Relaxed surfaces of Nb2P3O12 (R-3c)

Miller indices refer to the conventional cell with roughly a = 8.7 Å, c = 22.1 Å. A slab's termination, or an adsorbate's site, needn't be the most stable one. Unless it was free, the lattice is the bulk crystal's, which may come from another functional.

A (11-26) slab (16 Nb, 96 O and 24 P atoms), relaxed in r2SCAN+rVV10:
136
Lattice="12.4492 0 0 -6.2121 13.9074 0 0 0 25.9501" pbc="T T F"
O -3.656 11.685 6.927
O -1.198 13.101 7.023
O 8.872 5.388 7.158
P 7.379 10.966 7.333
O 4.421 13.044 7.327
O 2.033 9.519 7.757
Nb -2.576 12.883 7.953
O 0.589 5.325 8.21
O 7.86 9.803 8.345
O 2.99 0.805 8.397
P -0.182 2.75 8.478
O 6.943 12.108 8.456
P 8.771 5.547 8.591
O 5.179 5.194 8.692
Nb 5.403 13.242 8.686
O -0.311 1.134 8.82
O 1.485 2.801 8.899
O 8.141 6.937 9.047
O 7.918 4.303 9.232
P 2.669 1.948 9.402
O -2.363 5.517 9.436
P 1.173 5.912 9.42
Nb 1.757 9.33 9.408
O -0.172 10.078 9.447
O -2.086 11.719 9.407
O 1.211 7.456 9.488
O 3.851 2.843 9.651
O -0.881 3.281 9.81
O 2.587 5.414 9.798
O 3.658 8.723 9.949
Nb 8.003 8.669 9.89
O -2.493 9.291 9.935
O 2.438 11.228 9.914
P -1.49 10.434 10.077
Nb 4.432 4.846 10.172
O 6.108 8.454 10.155
O 4.412 12.743 10.275
O 2.215 1.177 10.669
P 7.681 3.836 10.741
O 0.251 5.53 10.692
P 4.739 8.148 10.823
O 7.631 2.258 10.898
P 3.148 12.098 10.907
Nb -1.454 4.771 10.965
O 6.299 4.328 11.111
O 4.647 6.662 11.076
O 7.678 10.373 11.093
O 2.21 13.288 11.266
O 8.916 4.294 11.491
O 8.522 7.742 11.543
O 1.415 9.316 11.649
O -1.335 10.865 11.552
O -4.903 12.701 12.027
O 9.922 1.567 12.097
O 3.667 4.2 12.088
O -1.883 6.36 12.084
O 3.66 11.367 12.141
O -0.088 1.233 12.21
O 4.749 8.858 12.21
Nb 8.077 0.975 12.352
P -4.851 11.187 12.367
Nb 1.757 0.689 12.489
O -1.061 3.549 12.469
P -2.882 7.392 12.622
O 3.703 0.201 12.712
O 6.215 0.33 12.757
P 11.195 2.062 12.838
O -2.054 8.685 12.874
O 2.153 2.481 13.076
P 1.354 9.104 13.112
O 6.333 10.836 13.193
O -3.603 10.965 13.238
P 2.981 3.774 13.328
O 1.16 7.617 13.481
Nb -1.658 10.477 13.461
Nb 4.471 10.191 13.598
P -1.262 13.886 13.583
O 7.8 2.308 13.74
O 0.188 9.933 13.74
O 2.676 13.706 13.809
O 1.982 4.806 13.866
O 8.881 6.966 13.862
O 2.627 9.599 13.853
O -1.21 12.372 13.923
O 11.134 1.85 14.301
O 1.434 0.3 14.398
O 4.027 3.424 14.407
O 3.633 6.872 14.459
O 4.127 11.785 14.684
O 6.25 6.838 14.839
O 4.871 0.792 14.857
O 7.902 4.504 14.874
Nb 1.554 6.394 14.985
P 3.188 12.975 15.043
P 7.809 3.018 15.128
O 4.918 8.908 15.052
P 4.868 7.33 15.209
O -0.151 5.636 15.258
O -2.116 9.989 15.281
O 1.925 12.33 15.675
O 6.441 2.712 15.795
Nb 8.116 6.32 15.778
P 1.589 0.732 15.873
O 2.592 1.875 16.015
O 8.891 2.443 16.001
O 3.899 13.845 16.036
Nb 4.545 2.497 16.06
O 0.981 7.885 16.14
O -2.488 5.752 16.152
O 8.698 8.323 16.3
O 0.271 1.088 16.503
Nb 10.792 1.836 16.542
O -1.112 3.71 16.462
P -1.073 5.254 16.53
O 2.462 5.649 16.514
P -2.569 9.218 16.548
O -4.026 13.354 16.543
O 4.631 6.863 16.719
O 4.408 4.229 16.903
O -1.385 8.365 17.051
O 0.41 10.032 17.13
O 7.37 5.972 17.258
Nb 0.934 11.831 17.264
P 3.777 5.619 17.359
P 0.281 8.416 17.472
O -0.606 12.966 17.494
O 4.689 1.363 17.605
O -2.891 10.361 17.554
O -0.49 5.841 17.74
Nb -3.537 12.191 17.997
O 10.515 1.647 18.194
P 5.17 0.2 18.617
O 1.915 12.029 18.623
O 3.677 5.778 18.792
O -4.915 11.972 18.927
O -2.456 13.388 19.023

A (10-10) slab (20 Nb, 120 O and 30 P atoms, net moment 1.9 μB), relaxed in r2SCAN+rVV10 with the first 62 atoms held:
170
Lattice="8.7941 0 0 0 21.6056 0 0 0 27.6244" pbc="T T F"
O 6.031 3.048 11.413
O 2.763 13.851 11.413
O 6.023 9.098 11.492
O 2.771 19.901 11.492
P 7.542 9.002 11.643
P 1.252 19.805 11.643
O 0.624 5.497 12.295
O 8.098 10.25 12.327
O 8.17 16.3 12.295
O 0.696 21.053 12.327
O 7.792 1.704 12.513
O 7.856 7.755 12.467
O 1.002 12.507 12.513
O 0.938 18.557 12.467
O 3.459 3.048 12.618
O 3.395 9.098 12.573
O 5.335 13.851 12.618
O 5.399 19.901 12.573
O 3.701 0.553 12.758
O 5.021 5.305 12.791
O 5.093 11.356 12.758
O 3.773 16.108 12.791
P 3.145 1.8 13.442
P 5.649 12.603 13.442
O 1.626 1.704 13.594
O 7.168 12.507 13.594
O 1.634 7.755 13.672
O 7.16 18.557 13.672
Nb 0 0.591 13.812
Nb 0 6.61 13.812
P 2.504 9.002 13.812
Nb 0 11.394 13.812
Nb 0 17.413 13.812
P 6.29 19.805 13.812
O 7.168 5.497 14.03
O 1.634 10.25 13.952
O 1.626 16.3 14.03
O 7.16 21.053 13.952
P 5.649 5.401 14.182
P 3.145 16.204 14.182
O 3.773 1.896 14.833
O 5.021 12.699 14.833
O 5.093 6.649 14.866
O 3.701 17.452 14.866
O 5.335 4.154 15.006
O 3.459 14.956 15.006
O 1.002 5.497 15.112
O 3.395 8.906 15.051
O 7.792 16.3 15.112
O 5.399 19.709 15.051
O 7.856 10.25 15.157
O 0.938 21.053 15.157
O 8.17 1.704 15.33
O 8.098 7.755 15.297
O 0.624 12.507 15.33
O 0.696 18.557 15.297
P 7.542 9.002 15.981
P 1.252 19.805 15.981
O 6.023 8.906 16.133
O 2.771 19.709 16.133
O 2.763 4.154 16.211
O 6.031 14.956 16.211
O 0.301 2.918 7.268
O 8.493 13.72 7.268
O 5.171 5.293 7.521
O 0.275 8.169 7.541
O 3.623 16.096 7.521
O 8.519 18.972 7.541
O 3.477 1.61 7.779
O 5.317 12.412 7.779
P 4.737 8.433 8.386
P 4.057 19.235 8.386
O 7.41 5.931 8.544
O 1.384 16.734 8.544
P 6.143 4.986 8.563
O 6.236 8.318 8.609
P 2.651 15.788 8.563
O 2.558 19.121 8.609
O 6.82 3.619 8.694
O 1.974 14.422 8.694
Nb 8.726 2.933 8.909
Nb 8.221 7.617 8.885
Nb 0.068 13.736 8.909
Nb 0.573 18.42 8.885
P 3.052 1.799 9.156
P 5.742 12.602 9.156
O 1.553 1.917 9.503
O 7.241 12.719 9.503
O 4.07 9.018 9.669
O 4.724 19.821 9.669
O 3.722 3.044 9.889
O 5.072 13.847 9.889
O 7.69 1.6 10.027
O 5.46 5.236 10.011
O 1.105 12.403 10.027
O 3.334 16.039 10.011
O 3.513 0.595 10.087
O 0.616 4.376 10.069
O 0.881 6.814 10.117
O 5.281 11.397 10.087
O 8.179 15.178 10.069
O 7.913 17.617 10.117
O 8.205 9.018 10.275
O 0.589 19.821 10.275
P 1.221 5.53 10.866
P 7.573 16.332 10.866
O 2.746 5.358 11.012
O 6.048 16.16 11.012
Nb 4.386 4.23 11.218
Nb 4.408 15.033 11.218
O 5.953 0.521 11.282
P 6.861 1.763 11.29
Nb 4.423 10.217 11.263
O 2.841 11.324 11.282
P 1.933 12.566 11.29
Nb 4.371 21.02 11.263
P 1.933 5.438 16.335
O 2.841 6.681 16.343
P 6.861 16.241 16.335
O 5.953 17.484 16.343
Nb 4.408 2.971 16.406
Nb 4.423 7.788 16.362
Nb 4.386 13.774 16.406
Nb 4.371 18.591 16.362
O 6.048 1.844 16.612
O 2.746 12.647 16.612
P 7.573 1.672 16.759
P 1.221 12.475 16.759
O 8.205 8.987 17.349
O 0.589 19.79 17.349
O 7.913 0.387 17.508
O 5.281 6.607 17.537
O 0.881 11.19 17.508
O 3.513 17.41 17.537
O 3.334 1.966 17.614
O 8.179 2.826 17.555
O 1.105 5.602 17.597
O 5.46 12.769 17.614
O 0.616 13.629 17.555
O 7.69 16.404 17.597
O 5.072 4.158 17.735
O 3.722 14.961 17.735
O 4.07 8.986 17.956
O 4.724 19.789 17.956
O 7.241 5.285 18.121
O 1.553 16.088 18.121
P 5.742 5.403 18.469
P 3.052 16.206 18.469
Nb 0.068 4.269 18.716
Nb 8.221 10.388 18.74
Nb 8.726 15.071 18.716
Nb 0.573 21.191 18.74
O 1.974 3.583 18.93
O 6.82 14.386 18.93
O 6.236 9.687 19.015
O 2.558 20.489 19.015
O 1.384 1.271 19.08
P 2.651 2.216 19.061
O 7.41 12.074 19.08
P 6.143 13.019 19.061
P 4.737 9.572 19.238
P 4.057 20.375 19.238
O 5.317 5.592 19.845
O 3.477 16.395 19.845
O 3.623 1.908 20.103
O 0.275 9.836 20.084
O 5.171 12.711 20.103
O 8.519 20.639 20.084
O 8.493 4.284 20.357
O 0.301 15.087 20.357
